Relaxed structures from a DFT study of these cases:
- the sublimation Nb2Br10(s) → Nb2Br10(g); molecular crystal, 1 formula unit per primitive cell
- the sublimation 1/2 Nb2Br10(s) → NbBr5(g); molecular crystal, 1 formula unit per primitive cell
- gaseous Nb2Br10 in the saturated vapor over solid Nb2Br10; molecular crystal, 1 formula unit per primitive cell
- gaseous NbBr5 in the saturated vapor over solid Nb2Br10; molecular crystal, 1 formula unit per primitive cell
- gaseous NbBr5, the monomer of Nb2Br10; 1 formula unit per primitive cell

They can include metastable forms, forms that only their symmetry keeps from distorting, and reference structures, such as a clean host or a free molecule. Many lattices were held, and may come from another functional.

The crystal (Nb2Br10), relaxed in rev-vdW-DF2 with the lattice free:
{"group": "P-1", "cell": {"a": 6.5, "b": 7.079, "c": 9.616, "alpha": 108.91, "beta": 90.87, "gamma": 116.18}, "sites": [["Br", "2i", 0.0763, 0.8138, 0.0614], ["Br", "2i", 0.1242, 0.6158, 0.3522], ["Br", "2i", 0.2477, 0.1875, 0.4543], ["Br", "2i", 0.3111, 0.0045, 0.7479], ["Br", "2i", 0.4575, 0.5869, 0.8346], ["Nb", "2i", 0.1078, 0.2226, 0.7234]]}

A free molecule (10 Br and 2 Nb atoms), relaxed in rev-vdW-DF2:
12
pbc="F F F"
Br -0.977 2.928 -0.023
Br 2.53 3.123 -0.73
Br 2.883 0.065 1.103
Br 1.176 2.7 2.832
Br 0.977 -2.928 0.023
Br -2.53 -3.123 0.73
Br -2.883 -0.065 -1.103
Br -1.176 -2.7 -2.832
Br 0.611 0.191 -1.609
Br -0.611 -0.191 1.609
Nb 1.082 1.7 0.614
Nb -1.082 -1.7 -0.614

A free molecule (5 Br and 1 Nb atoms), relaxed in rev-vdW-DF2:
6
pbc="F F F"
Br 1.528 -0.777 -1.804
Br -0.891 1.709 -1.49
Br -1.528 0.777 1.804
Br -1.03 -2.206 0.077
Br 1.921 0.498 1.413
Nb 0 0 0
